Relaxed surfaces of Sc8CoZn2 (C2/m)

Miller indices refer to the conventional cell with roughly a = 15.9 Å, b = 4.8 Å, c = 6.2 Å, beta = 108.5°. A slab's termination, or an adsorbate's site, needn't be the most stable one. Unless it was free, the lattice is the bulk crystal's, which may come from another functional.

A (11-1) slab (6 Co, 48 Sc and 12 Zn atoms), relaxed in r2SCAN:
66
Lattice="7.8929 0 0 0.7197 15.1632 0 0 0 25.5336" pbc="T T F"
Sc 2.121 3.199 7.645
Sc 6.427 10.78 7.645
Sc 2.86 6.23 7.696
Sc 7.167 13.811 7.696
Sc 6.807 7.298 8.127
Sc 3.221 14.88 8.127
Sc 7.071 2.14 8.163
Sc 3.484 9.722 8.163
Zn 7.999 4.851 8.805
Zn 4.412 12.432 8.805
Zn 4.219 2.564 9.134
Zn 0.633 10.146 9.134
Co 4.337 7.519 9.195
Co 0.75 15.1 9.195
Sc 5.166 5.067 9.551
Sc 1.579 12.648 9.551
Sc 5.363 0.349 10.067
Sc 1.777 7.931 10.067
Sc 1.749 1.508 10.337
Sc 6.056 9.09 10.337
Sc 2.233 4.722 10.456
Sc 6.54 12.303 10.456
Sc 7.063 3.053 11.182
Sc 3.477 10.635 11.182
Sc 7.435 6.317 11.426
Sc 3.848 13.899 11.426
Sc 4.078 7.268 11.806
Sc 8.385 14.85 11.806
Sc 4.11 2.502 12.042
Sc 0.523 10.084 12.042
Zn 5.113 4.899 12.624
Zn 1.526 12.481 12.624
Co 4.973 0.139 12.767
Co 1.386 7.72 12.767
Zn 1.246 2.96 12.91
Zn 5.552 10.541 12.91
Sc 2.249 5.357 13.491
Sc 6.555 12.938 13.491
Sc 2.28 0.591 13.727
Sc 6.587 8.172 13.727
Sc 6.817 1.542 14.108
Sc 3.23 9.123 14.108
Sc 7.188 4.805 14.352
Sc 3.601 12.387 14.352
Sc 4.125 3.137 15.078
Sc 0.539 10.718 15.078
Sc 4.609 6.351 15.197
Sc 1.023 13.932 15.197
Sc 0.995 7.51 15.466
Sc 5.301 15.091 15.466
Sc 1.193 2.792 15.983
Sc 5.499 10.373 15.983
Co 2.022 0.34 16.338
Co 6.328 7.922 16.338
Zn 2.139 5.294 16.4
Zn 6.445 12.876 16.4
Zn 6.253 3.008 16.728
Zn 2.666 10.59 16.728
Sc 7.444 0.56 17.406
Sc 7.181 5.718 17.371
Sc 3.857 8.142 17.406
Sc 3.594 13.3 17.371
Sc 3.498 1.629 17.837
Sc 7.805 9.211 17.837
Sc 4.238 4.66 17.889
Sc 0.651 12.242 17.889

A (201) slab (6 Co, 48 Sc and 12 Zn atoms), relaxed in r2SCAN:
66
Lattice="4.801 0 0 0 23.4433 0 0 0 26.0726" pbc="T T F"
Sc 0 10.39 7.477
Sc 2.4 22.111 7.477
Sc 2.4 4.481 7.764
Sc 0 16.202 7.764
Sc 2.4 8.106 7.957
Sc 0 19.828 7.957
Sc 0 1.589 8.312
Zn 0 6.451 8.306
Sc 2.4 13.311 8.312
Zn 2.4 18.173 8.306
Zn 2.4 10.634 9.051
Zn 0 22.355 9.051
Co 2.4 2.697 9.235
Co 0 14.419 9.235
Sc 0 4.133 9.83
Sc 2.4 15.855 9.83
Sc 2.4 0.246 10.048
Sc 0 11.968 10.048
Sc 0 8.512 10.099
Sc 2.4 20.234 10.099
Sc 2.4 6.413 10.486
Sc 0 18.134 10.486
Sc 2.4 9.723 11.637
Sc 0 21.445 11.637
Sc 0 1.34 11.693
Sc 2.4 3.47 11.686
Sc 2.4 13.062 11.693
Sc 0 15.192 11.686
Sc 0 6.012 12.521
Sc 2.4 17.733 12.521
Zn 0 11.37 12.664
Zn 2.4 23.092 12.664
Co 2.4 7.399 13.036
Co 0 19.121 13.036
Zn 0 3.428 13.409
Zn 2.4 15.15 13.409
Sc 0 8.787 13.551
Sc 2.4 20.508 13.551
Sc 2.4 1.736 14.379
Sc 2.4 5.075 14.435
Sc 2.4 11.328 14.386
Sc 0 13.458 14.379
Sc 0 16.797 14.435
Sc 0 23.049 14.386
Sc 2.4 8.386 15.587
Sc 0 20.107 15.587
Sc 0 2.83 16.025
Sc 0 6.286 15.974
Sc 2.4 14.552 16.025
Sc 2.4 18.008 15.974
Sc 0 10.665 16.242
Sc 2.4 22.387 16.242
Co 0 0.379 16.838
Co 2.4 12.101 16.838
Zn 2.4 4.165 17.022
Zn 0 15.886 17.022
Sc 2.4 1.487 17.761
Zn 0 8.347 17.766
Sc 0 13.209 17.761
Zn 2.4 20.069 17.766
Sc 2.4 6.692 18.116
Sc 0 18.414 18.116
Sc 2.4 10.318 18.308
Sc 0 22.039 18.308
Sc 0 4.409 18.595
Sc 2.4 16.13 18.595

A (010) slab (6 Co, 48 Sc and 12 Zn atoms), relaxed in r2SCAN:
66
Lattice="6.2648 0 0 0.9067 15.1531 0 0 0 26.9025" pbc="T T F"
Sc 1.681 6.266 7.237
Sc 5.491 8.888 7.237
Sc 0.823 3.045 7.425
Sc 4.807 5.408 7.371
Sc 2.364 9.745 7.371
Sc 6.349 12.108 7.425
Sc 4.769 0.437 7.538
Sc 2.402 14.716 7.538
Zn 3.565 2.933 7.613
Zn 3.606 12.22 7.613
Co 3.586 7.577 7.97
Co 0 0 9.762
Sc 2.291 1.435 9.773
Sc 5.249 2.48 9.849
Sc 2.857 4.685 9.763
Zn 6.454 4.914 9.792
Zn 0.717 10.239 9.792
Sc 4.314 10.468 9.763
Sc 1.922 12.673 9.849
Sc 4.881 13.718 9.773
Sc 5.081 7.281 9.967
Sc 2.09 7.872 9.967
Sc 4.82 0.354 12.181
Zn 3.498 2.754 12.217
Sc 0.85 3.012 12.215
Sc 6.321 12.141 12.215
Zn 3.673 12.399 12.217
Sc 2.351 14.799 12.181
Sc 4.657 5.168 12.295
Sc 1.336 6.182 12.331
Co 3.586 7.577 12.326
Sc 5.835 8.971 12.331
Sc 2.514 9.986 12.295
Co 0 0 14.58
Sc 2.25 1.395 14.575
Sc 5.194 2.409 14.611
Sc 1.978 12.744 14.611
Sc 4.922 13.758 14.575
Sc 2.736 4.565 14.691
Zn 6.352 4.823 14.689
Sc 5.03 7.222 14.725
Sc 2.141 7.931 14.725
Zn 0.819 10.33 14.689
Sc 4.436 10.588 14.691
Sc 4.769 0.295 16.938
Sc 2.402 14.858 16.938
Zn 3.396 2.662 17.114
Sc 0.729 2.892 17.143
Sc 4.601 5.096 17.057
Sc 1.295 6.141 17.133
Co 3.586 7.577 17.144
Sc 5.877 9.012 17.133
Sc 2.57 10.057 17.057
Sc 6.443 12.261 17.143
Zn 3.775 12.491 17.114
Co 0 0 18.937
Zn 6.285 4.643 19.293
Zn 0.886 10.51 19.293
Sc 5.081 7.14 19.368
Sc 2.09 8.014 19.368
Sc 5.043 2.169 19.534
Sc 2.763 4.531 19.481
Sc 4.409 10.622 19.481
Sc 2.129 12.984 19.534
Sc 1.903 1.311 19.67
Sc 5.268 13.842 19.67

A (20-1) slab (4 Co, 32 Sc and 8 Zn atoms), relaxed in r2SCAN:
44
Lattice="4.801 0 0 0 16.7645 0 0 0 24.5664" pbc="T T F"
Sc 2.4 4.224 7.414
Sc 0 12.607 7.414
Zn 2.4 1.423 7.638
Zn 0 9.805 7.638
Sc 2.4 8.125 8.081
Sc 0 16.507 8.081
Sc 0 6.09 8.177
Sc 2.4 14.472 8.177
Sc 0 2.807 8.789
Sc 2.4 11.19 8.789
Co 2.4 5.82 9.427
Co 0 14.202 9.427
Sc 2.4 0.408 10.003
Sc 0 8.79 10.003
Sc 2.4 3.544 10.83
Sc 0 11.926 10.83
Sc 0 5.448 11.055
Sc 2.4 13.83 11.055
Zn 0 1.755 11.277
Zn 2.4 10.137 11.277
Sc 2.4 7.448 11.489
Sc 0 15.831 11.489
Sc 2.4 1.276 13.077
Sc 0 9.659 13.077
Zn 0 6.97 13.289
Zn 2.4 15.352 13.289
Sc 0 3.277 13.511
Sc 2.4 11.659 13.511
Sc 2.4 5.181 13.736
Sc 0 13.563 13.736
Sc 2.4 8.317 14.564
Sc 0 16.699 14.564
Co 2.4 2.904 15.14
Co 0 11.287 15.14
Sc 0 5.917 15.777
Sc 2.4 14.299 15.777
Sc 0 2.635 16.389
Sc 2.4 11.017 16.389
Sc 2.4 0.599 16.485
Sc 0 8.982 16.485
Zn 2.4 7.301 16.929
Zn 0 15.684 16.929
Sc 2.4 4.5 17.153
Sc 0 12.882 17.153

A (31-1) slab (8 Co, 64 Sc and 16 Zn atoms), relaxed in r2SCAN:
88
Lattice="7.8929 0 0 2.772 17.2167 0 0 0 28.4052" pbc="T T F"
Sc 4.463 3.204 7.693
Sc 5.849 11.812 7.693
Zn 1.158 4.064 8.235
Zn 2.544 12.672 8.235
Sc 7.039 6.421 8.518
Sc 8.425 15.029 8.518
Sc 3.351 0.071 8.603
Sc 7.453 1.179 8.55
Sc 4.737 8.679 8.603
Sc 8.839 9.787 8.55
Co 5.028 1.755 9.461
Co 6.414 10.363 9.461
Sc 4.044 5.602 9.741
Sc 5.43 14.21 9.741
Sc 6.693 3.742 9.793
Sc 8.079 12.351 9.793
Sc 2.468 2.608 10.02
Sc 3.854 11.217 10.02
Zn 2.135 7.925 10.172
Zn 3.521 16.533 10.172
Sc 1.162 5.418 10.844
Sc 2.548 14.026 10.844
Sc 7.204 8.485 10.944
Sc 8.59 17.093 10.944
Zn 6.157 6.065 11.39
Zn 7.543 14.673 11.39
Sc 4.21 8.475 11.767
Sc 5.596 17.084 11.767
Sc 8.085 1.823 11.884
Sc 4.737 2.845 11.9
Sc 9.471 10.432 11.884
Sc 6.123 11.453 11.9
Co 2.043 3.596 12.561
Co 3.429 12.204 12.561
Sc 3.817 5.505 13.027
Sc 5.203 14.114 13.027
Sc 7.33 4.454 13.292
Sc 1.242 7.399 13.281
Sc 8.716 13.062 13.292
Sc 2.628 16.007 13.281
Zn 5.722 1.083 13.671
Zn 7.108 9.691 13.671
Sc 6.153 7.259 14.152
Sc 7.539 15.867 14.152
Sc 2.924 1.786 14.253
Sc 4.31 10.394 14.253
Zn 3.356 7.962 14.734
Zn 4.742 16.57 14.734
Sc 7.835 1.646 15.124
Sc 1.747 4.591 15.113
Sc 9.221 10.254 15.124
Sc 3.133 13.2 15.113
Sc 5.261 3.539 15.378
Sc 6.647 12.148 15.378
Co 7.034 5.449 15.844
Co 8.42 14.057 15.844
Sc 4.34 6.2 16.505
Sc 8.885 7.221 16.522
Sc 5.726 14.808 16.505
Sc 10.271 15.83 16.522
Sc 4.867 0.57 16.638
Sc 6.253 9.178 16.638
Zn 2.921 2.98 17.015
Zn 4.307 11.588 17.015
Sc 1.873 0.56 17.461
Sc 3.259 9.168 17.461
Sc 7.915 3.627 17.561
Sc 9.301 12.236 17.561
Zn 6.942 1.12 18.233
Zn 8.328 9.729 18.233
Sc 6.609 6.437 18.385
Sc 7.995 15.045 18.385
Sc 2.384 5.303 18.613
Sc 3.77 13.911 18.613
Sc 5.033 3.443 18.664
Sc 6.419 12.051 18.664
Co 4.049 7.29 18.944
Co 5.435 15.898 18.944
Sc 4.34 0.366 19.802
Sc 5.726 8.974 19.802
Sc 2.038 2.624 19.887
Sc 1.624 7.866 19.855
Sc 3.424 11.232 19.887
Sc 3.01 16.474 19.855
Zn 7.919 4.981 20.171
Zn 9.305 13.589 20.171
Sc 4.614 5.841 20.712
Sc 6 14.45 20.712

A (310) slab (6 Co, 48 Sc and 12 Zn atoms), relaxed in r2SCAN with the first 26 atoms held:
66
Lattice="6.2648 0 0 0.9067 20.906 0 0 0 25.1964" pbc="T T F"
Sc 2.517 2.286 10.787
Sc 6.103 12.739 10.787
Sc 1.975 5.92 10.93
Sc 5.561 16.374 10.93
Sc 5.721 9.586 11.102
Sc 3.042 20.039 11.102
Sc 4.911 6.677 11.649
Sc 2.232 17.13 11.649
Sc 6.342 3.859 12.282
Sc 3.663 14.312 12.282
Zn 3.69 4.039 12.454
Zn 1.011 14.492 12.454
Co 0.907 7.676 12.598
Co 4.492 18.129 12.598
Zn 0.802 0.859 12.743
Zn 4.388 11.312 12.743
Sc 4.415 1.04 12.914
Sc 1.736 11.493 12.914
Sc 3.167 8.674 13.547
Sc 6.753 19.127 13.547
Sc 2.358 5.766 14.094
Sc 5.943 16.219 14.094
Sc 6.103 9.431 14.267
Sc 3.424 19.884 14.267
Sc 1.975 2.613 14.41
Sc 5.561 13.066 14.41
Sc 1.96 9.997 7.582
Sc 5.546 20.45 7.582
Sc 2.081 2.188 7.817
Sc 5.667 12.641 7.817
Sc 5.047 9.651 8.141
Sc 2.368 20.104 8.141
Sc 0.393 7.093 8.752
Sc 3.979 17.546 8.752
Zn 3.728 7.304 9.027
Zn 1.049 17.757 9.027
Co 3.375 0.505 9.264
Zn 0.843 4.117 9.3
Co 0.696 10.958 9.264
Zn 4.429 14.57 9.3
Sc 4.386 4.467 9.393
Sc 1.707 14.92 9.393
Sc 5.806 1.495 9.782
Sc 3.127 11.948 9.782
Sc 2.336 9.073 10.573
Sc 5.922 19.526 10.573
Sc 5.742 6.278 14.623
Sc 3.063 16.731 14.623
Sc 4.951 3.403 15.415
Sc 2.272 13.856 15.415
Sc 0.107 0.431 15.804
Sc 3.692 10.884 15.804
Zn 3.65 0.781 15.896
Co 1.117 4.394 15.933
Zn 0.971 11.234 15.896
Co 4.703 14.847 15.933
Zn 4.35 8.047 16.169
Zn 1.671 18.5 16.169
Sc 1.421 8.258 16.444
Sc 5.006 18.711 16.444
Sc 3.031 5.701 17.055
Sc 6.617 16.154 17.055
Sc 2.412 2.71 17.379
Sc 5.997 13.163 17.379
Sc 6.118 5.355 17.614
Sc 3.439 15.808 17.614

A (60-1) slab (8 Co, 64 Sc and 16 Zn atoms), relaxed in r2SCAN with the first 36 atoms held:
88
Lattice="4.801 0 0 0 35.6152 0 0 0 24.885" pbc="T T F"
Sc 0 1.221 10.792
Sc 0 8.707 10.825
Sc 2.4 19.029 10.792
Sc 2.4 26.515 10.825
Sc 0 5.606 11.129
Co 0 11.339 11.11
Sc 0 17.072 11.09
Sc 2.4 23.414 11.129
Co 2.4 29.147 11.11
Sc 2.4 34.879 11.09
Sc 2.4 3.649 11.427
Sc 0 13.971 11.395
Sc 0 21.457 11.427
Sc 2.4 31.779 11.395
Sc 2.4 10.177 12.047
Sc 0 27.984 12.047
Zn 2.4 15.653 12.104
Zn 0 33.461 12.104
Zn 2.4 1.355 12.781
Sc 2.4 6.832 12.838
Zn 0 19.163 12.781
Sc 0 24.64 12.838
Sc 0 3.038 13.49
Sc 2.4 13.359 13.458
Sc 2.4 20.845 13.49
Sc 0 31.167 13.458
Co 0 5.67 13.775
Sc 0 11.402 13.756
Sc 2.4 17.744 13.795
Co 2.4 23.477 13.775
Sc 2.4 29.21 13.756
Sc 0 35.552 13.795
Sc 0 8.301 14.06
Sc 0 15.787 14.093
Sc 2.4 26.109 14.06
Sc 2.4 33.595 14.093
Sc 0 0.063 7.585
Sc 2.4 17.871 7.585
Sc 0 14.968 7.668
Sc 2.4 32.776 7.668
Zn 2.4 13.303 7.815
Zn 0 31.111 7.815
Sc 0 7.23 8.177
Sc 2.4 25.037 8.177
Sc 0 11.749 8.62
Co 0 17.143 8.635
Sc 2.4 29.557 8.62
Co 2.4 34.951 8.635
Sc 2.4 5.092 8.675
Sc 0 22.9 8.675
Sc 2.4 9.582 8.804
Sc 0 27.39 8.804
Sc 2.4 1.771 8.863
Sc 0 19.578 8.863
Zn 0 3.527 9.226
Zn 2.4 21.334 9.226
Sc 2.4 15.668 9.439
Sc 0 33.476 9.439
Zn 2.4 7.274 10.147
Zn 0 25.081 10.147
Sc 2.4 12.457 10.329
Sc 0 30.265 10.329
Sc 2.4 4.551 14.556
Sc 0 22.359 14.556
Zn 2.4 9.735 14.738
Zn 0 27.543 14.738
Sc 2.4 1.34 15.446
Sc 0 19.148 15.446
Zn 0 13.482 15.659
Zn 2.4 31.289 15.659
Sc 2.4 15.238 16.022
Sc 0 33.046 16.022
Sc 2.4 7.427 16.082
Sc 0 25.234 16.082
Sc 2.4 11.916 16.21
Sc 0 29.724 16.21
Sc 0 5.259 16.265
Co 2.4 17.673 16.25
Sc 2.4 23.067 16.265
Co 0 35.48 16.25
Sc 0 9.779 16.708
Sc 2.4 27.586 16.708
Zn 2.4 3.705 17.07
Zn 0 21.513 17.07
Sc 0 2.04 17.217
Sc 2.4 19.848 17.217
Sc 0 16.945 17.3
Sc 2.4 34.753 17.3

A (111) slab (6 Co, 48 Sc and 12 Zn atoms), relaxed in r2SCAN:
66
Lattice="7.8929 0 0 -1.3326 16.7212 0 0 0 25.4639" pbc="T T F"
Sc -0.096 4.377 7.564
Sc -0.763 12.737 7.564
Sc 3.445 5.517 8.123
Sc 2.778 13.877 8.123
Zn 5.156 3.292 8.386
Zn 4.49 11.653 8.386
Sc 2.36 2.637 8.707
Sc 1.693 10.997 8.707
Sc 0.666 7.378 9.328
Sc -0.001 15.738 9.328
Sc 7.294 1.84 9.378
Co 1.34 4.909 9.422
Sc 6.627 10.201 9.378
Co 0.674 13.27 9.422
Sc 4.329 0.182 9.53
Sc 3.663 8.542 9.53
Sc 6.699 4.919 10.361
Sc 6.033 13.28 10.361
Zn 5.813 7.473 10.621
Zn 5.147 15.834 10.621
Sc 4.56 2.816 11.018
Sc 3.893 11.176 11.018
Sc 3.203 5.791 11.075
Sc 2.536 14.152 11.075
Zn 2.146 0.95 11.239
Zn 1.48 9.311 11.239
Sc 1.166 3.48 11.645
Sc 0.5 11.841 11.645
Sc 7.173 1.05 12.335
Sc 6.507 9.41 12.335
Sc 0.608 6.812 12.527
Sc -0.058 15.172 12.527
Co 6.359 3.527 12.732
Co 5.692 11.888 12.732
Sc 4.216 0.243 12.937
Sc 3.55 8.603 12.937
Sc 5.544 6.004 13.129
Sc 4.878 14.365 13.129
Sc 3.658 3.574 13.819
Sc 2.992 11.934 13.819
Zn 2.678 6.104 14.225
Zn 2.012 14.465 14.225
Sc 1.622 1.263 14.389
Sc 0.265 4.238 14.446
Sc 0.955 9.624 14.389
Sc -0.402 12.599 14.446
Zn 6.238 7.941 14.843
Zn 5.572 16.302 14.843
Sc 6.018 2.135 15.103
Sc 5.352 10.495 15.103
Sc 0.495 6.872 15.934
Sc -0.171 15.233 15.934
Co 3.484 2.145 16.042
Co 2.818 10.505 16.042
Sc 5.424 5.214 16.086
Sc 3.492 8.037 16.136
Sc 4.757 13.575 16.086
Sc 2.826 16.398 16.136
Sc 2.465 4.417 16.757
Sc 1.798 12.778 16.757
Zn 7.561 3.762 17.078
Zn 6.895 12.122 17.078
Sc 1.38 1.538 17.341
Sc 0.713 9.898 17.341
Sc 4.921 2.677 17.9
Sc 4.254 11.038 17.9

A (100) slab (2 Co, 16 Sc and 4 Zn atoms), relaxed in r2SCAN:
22
Lattice="4.801 0 0 0 6.2648 0 0 0 28.4456" pbc="T T F"
Sc 0 3.035 7.475
Zn 0 0.283 8.219
Sc 2.4 4.937 8.359
Sc 2.4 1.72 8.849
Sc 0 4.702 10.205
Co 2.4 3.557 10.545
Sc 0 1.815 10.718
Sc 2.4 5.881 11.651
Sc 2.4 2.506 12.868
Zn 0 0.793 13.202
Sc 0 4.415 13.411
Sc 2.4 0.074 15.036
Zn 2.4 3.697 15.245
Sc 0 1.983 15.58
Sc 0 4.874 16.796
Sc 2.4 2.675 17.729
Co 0 0.933 17.903
Sc 2.4 6.052 18.242
Sc 0 2.77 19.598
Sc 0 5.818 20.088
Zn 2.4 4.207 20.228
Sc 2.4 1.455 20.972

A (101) slab (6 Co, 48 Sc and 12 Zn atoms), relaxed in r2SCAN:
66
Lattice="4.801 0 0 0 19.0974 0 0 0 29.1991" pbc="T T F"
Sc 0 14.496 7.459
Sc 2.4 17.409 7.536
Zn 0 11.536 8.036
Sc 0 7.648 8.394
Zn 0 0.086 8.528
Sc 2.4 1.753 8.464
Sc 0 4.2 8.494
Sc 2.4 9.786 8.573
Co 2.4 15.394 8.565
Sc 2.4 12.917 8.794
Sc 0 16.588 9.498
Sc 2.4 6.599 9.947
Zn 2.4 3.854 10.177
Sc 0 10.245 10.367
Sc 2.4 18.678 10.598
Sc 0 1.753 10.704
Sc 0 13.359 10.779
Co 0 7.689 10.931
Sc 2.4 15.499 11.107
Zn 2.4 11.581 11.25
Sc 0 5.068 11.366
Sc 2.4 8.883 11.908
Sc 0 17.928 12.504
Sc 2.4 2.554 12.561
Zn 0 15.184 12.768
Sc 2.4 5.767 13.261
Sc 0 11.143 13.288
Sc 2.4 13.225 13.349
Co 2.4 19.088 13.289
Sc 0 7.881 13.585
Zn 0 3.956 13.845
Sc 2.4 16.475 14.015
Sc 0 1.256 14.205
Sc 2.4 10.163 14.995
Sc 0 14.041 15.183
Zn 2.4 7.463 15.355
Sc 2.4 3.538 15.615
Sc 0 17.291 15.85
Sc 2.4 0.276 15.911
Sc 0 5.652 15.939
Co 0 11.428 15.911
Zn 2.4 15.332 16.43
Sc 0 8.865 16.638
Sc 2.4 12.588 16.695
Sc 0 2.536 17.291
Sc 2.4 6.351 17.834
Zn 0 18.935 17.949
Sc 0 15.016 18.092
Co 2.4 3.729 18.269
Sc 2.4 17.156 18.419
Sc 2.4 9.665 18.495
Sc 0 11.838 18.602
Sc 2.4 1.173 18.832
Zn 0 7.565 19.023
Sc 0 4.82 19.253
Sc 2.4 13.929 19.701
Sc 0 17.601 20.404
Sc 0 1.633 20.626
Co 0 15.124 20.634
Sc 2.4 7.219 20.706
Sc 0 9.666 20.736
Zn 2.4 11.334 20.671
Sc 2.4 3.771 20.806
Zn 2.4 18.981 21.164
Sc 0 13.108 21.663
Sc 2.4 16.022 21.739

A (112) slab (10 Co, 80 Sc and 20 Zn atoms), relaxed in r2SCAN:
110
Lattice="11.465 0 0 1.093 16.7386 0 0 0 25.8178" pbc="T T F"
Sc 5.746 6.438 7.209
Sc 6.293 14.807 7.209
Sc 1.623 3.295 7.637
Sc 2.169 11.664 7.637
Sc 4.633 3.647 8.043
Sc 5.18 12.016 8.043
Sc 2.827 0.308 8.215
Sc 8.931 7.207 8.179
Sc 3.374 8.678 8.215
Sc 9.478 15.577 8.179
Zn 11.2 0.885 8.294
Sc 10.239 4.291 8.261
Sc 1.091 6.424 8.261
Zn 11.746 9.254 8.294
Sc 10.786 12.66 8.261
Sc 1.637 14.793 8.261
Zn 7.395 4.432 8.435
Co 3.65 6.087 8.446
Zn 7.942 12.802 8.435
Co 4.197 14.456 8.446
Sc 5.902 0.747 8.959
Sc 6.448 9.116 8.959
Sc 8.848 2.029 9.8
Sc 9.394 10.398 9.8
Zn 3.482 2.074 10.245
Sc 5.366 6.433 10.238
Zn 4.029 10.444 10.245
Sc 5.913 14.802 10.238
Sc 0.521 2.386 10.338
Sc 1.068 10.755 10.338
Sc 2.686 4.745 10.358
Sc 3.233 13.114 10.358
Co 11.431 5.003 10.464
Co 11.977 13.372 10.464
Sc 10.837 7.61 10.598
Sc 11.383 15.979 10.598
Sc 6.179 3.372 10.739
Sc 6.725 11.741 10.739
Sc 8.701 5.265 10.814
Sc 9.248 13.635 10.814
Zn 7.939 7.947 10.859
Zn 8.485 16.316 10.859
Sc 2.523 7.919 11.106
Sc 3.069 16.288 11.106
Sc 4.951 0.874 12.21
Sc 5.497 9.243 12.21
Zn 10.942 0.917 12.653
Sc 10.282 3.58 12.686
Zn 11.488 9.286 12.653
Sc 10.828 11.95 12.686
Sc 8.042 1.386 12.759
Sc 1.13 5.548 12.844
Sc 8.588 9.756 12.759
Sc 1.677 13.918 12.844
Co 7.393 3.911 12.909
Co 7.94 12.281 12.909
Sc 2.191 2.274 12.974
Sc 2.738 10.644 12.974
Sc 4.504 4.243 13.131
Sc 6.745 6.437 13.059
Sc 5.051 12.612 13.131
Sc 7.291 14.806 13.059
Zn 3.845 6.906 13.164
Zn 4.391 15.275 13.164
Sc 9.835 6.949 13.608
Sc 10.382 15.319 13.608
Sc 1.345 8.273 14.712
Sc 1.891 16.642 14.712
Sc 6.085 2.558 15.004
Zn 7.394 8.245 14.959
Sc 6.631 10.927 15.004
Zn 7.941 16.614 14.959
Sc 8.607 4.451 15.079
Sc 9.154 12.821 15.079
Sc 3.949 0.213 15.219
Sc 4.496 8.582 15.219
Co 3.356 2.82 15.354
Co 3.902 11.189 15.354
Sc 0.635 3.078 15.46
Sc 2.8 5.437 15.479
Sc 1.182 11.447 15.46
Sc 3.347 13.806 15.479
Sc 9.42 1.39 15.58
Zn 11.304 5.748 15.573
Sc 9.967 9.759 15.58
Zn 11.851 14.118 15.573
Sc 5.939 5.794 16.018
Sc 6.485 14.163 16.018
Sc 8.885 7.076 16.859
Sc 9.431 15.445 16.859
Co 11.136 1.736 17.372
Zn 7.391 3.391 17.383
Co 11.682 10.106 17.372
Zn 7.937 11.76 17.383
Zn 3.587 6.938 17.524
Zn 4.133 15.307 17.524
Sc 5.855 0.616 17.639
Sc 2.23 1.399 17.557
Sc 4.547 3.532 17.557
Sc 0.494 7.514 17.603
Sc 6.401 8.985 17.639
Sc 2.777 9.768 17.557
Sc 5.093 11.901 17.557
Sc 1.041 15.884 17.603
Sc 10.153 4.176 17.775
Sc 10.699 12.545 17.775
Sc 1.699 4.528 18.181
Sc 2.245 12.897 18.181
Sc 9.04 1.385 18.609
Sc 9.587 9.754 18.609

A (110) slab (6 Co, 48 Sc and 12 Zn atoms), relaxed in r2SCAN:
66
Lattice="6.2648 0 0 0.9067 15.8955 0 0 0 28.4166" pbc="T T F"
Sc 3.387 7.45 7.717
Sc 6.973 15.398 7.717
Zn 3.797 1.481 8.099
Zn 1.118 9.429 8.099
Sc 1.068 2.466 8.315
Sc 4.654 10.414 8.315
Sc 4.494 4.224 8.771
Sc 1.815 12.172 8.771
Sc 1.331 5.404 9.242
Sc 4.917 13.351 9.242
Co 3.612 6.354 9.883
Sc 5.681 7.924 9.893
Co 0.933 14.302 9.883
Sc 3.002 15.872 9.893
Sc 5.193 0.779 10.291
Sc 2.514 8.727 10.291
Sc 2.785 3.029 10.999
Zn 6.371 3.142 11.018
Sc 6.37 10.977 10.999
Zn 3.692 11.089 11.018
Sc 5.164 5.44 11.784
Sc 2.485 13.387 11.784
Sc 2.224 6.114 12.116
Sc 5.81 14.062 12.116
Zn 3.469 0.424 12.712
Zn 0.79 8.371 12.712
Sc 0.822 0.7 12.778
Sc 4.408 8.647 12.778
Sc 4.646 2.722 13.453
Sc 1.967 10.669 13.453
Sc 1.332 3.708 13.797
Sc 4.918 11.656 13.797
Co 3.586 5.048 14.208
Co 0.907 12.995 14.208
Sc 5.839 6.387 14.62
Sc 3.16 14.335 14.62
Sc 2.525 7.374 14.963
Sc 6.111 15.321 14.963
Sc 2.764 1.448 15.639
Sc 6.349 9.396 15.639
Zn 0.116 1.724 15.705
Zn 3.702 9.672 15.705
Sc 4.948 3.981 16.301
Sc 2.269 11.929 16.301
Sc 2.007 4.656 16.633
Sc 5.593 12.603 16.633
Zn 0.8 6.954 17.398
Sc 4.387 7.066 17.418
Zn 4.386 14.901 17.398
Sc 1.708 15.014 17.418
Sc 4.658 1.368 18.126
Sc 1.978 9.316 18.126
Sc 1.49 2.171 18.524
Co 3.559 3.741 18.534
Sc 5.076 10.119 18.524
Co 0.88 11.689 18.534
Sc 5.841 4.692 19.174
Sc 3.162 12.639 19.174
Sc 2.677 5.871 19.646
Sc 6.263 13.819 19.646
Sc 6.104 7.629 20.101
Sc 3.424 15.577 20.101
Zn 6.054 0.667 20.317
Zn 3.375 8.614 20.317
Sc 3.784 2.645 20.699
Sc 1.105 10.593 20.699

A (001) slab (4 Co, 32 Sc and 8 Zn atoms), relaxed in r2SCAN:
44
Lattice="4.801 0 0 0 16.0725 0 0 0 25.9875" pbc="T T F"
Sc 0 4.803 7.65
Sc 2.4 12.839 7.65
Zn 2.4 0.718 8.248
Zn 0 8.754 8.248
Sc 2.4 6.866 8.289
Sc 0 14.902 8.289
Sc 2.4 3.579 9.024
Sc 0 11.615 9.024
Sc 0 1.705 9.587
Sc 2.4 9.742 9.587
Co 0 4.345 10.062
Co 2.4 12.381 10.062
Sc 0 6.989 10.2
Sc 2.4 15.025 10.2
Sc 2.4 5.251 11.411
Sc 0 13.288 11.411
Zn 2.4 7.956 11.651
Zn 0 15.992 11.651
Sc 2.4 1.723 11.78
Sc 0 9.76 11.78
Sc 0 3.618 12.603
Sc 2.4 11.654 12.603
Sc 0 6.825 13.385
Sc 2.4 14.861 13.385
Sc 0 0.683 14.207
Sc 2.4 8.719 14.207
Zn 2.4 2.487 14.336
Zn 0 10.523 14.336
Sc 2.4 5.191 14.577
Sc 0 13.227 14.577
Sc 0 3.454 15.788
Sc 2.4 11.49 15.788
Co 0 6.098 15.926
Co 2.4 14.134 15.926
Sc 2.4 0.701 16.4
Sc 0 8.737 16.4
Sc 2.4 6.864 16.963
Sc 0 14.9 16.963
Zn 0 1.688 17.74
Sc 2.4 3.577 17.698
Zn 2.4 9.724 17.74
Sc 0 11.613 17.698
Sc 0 5.64 18.338
Sc 2.4 13.676 18.338
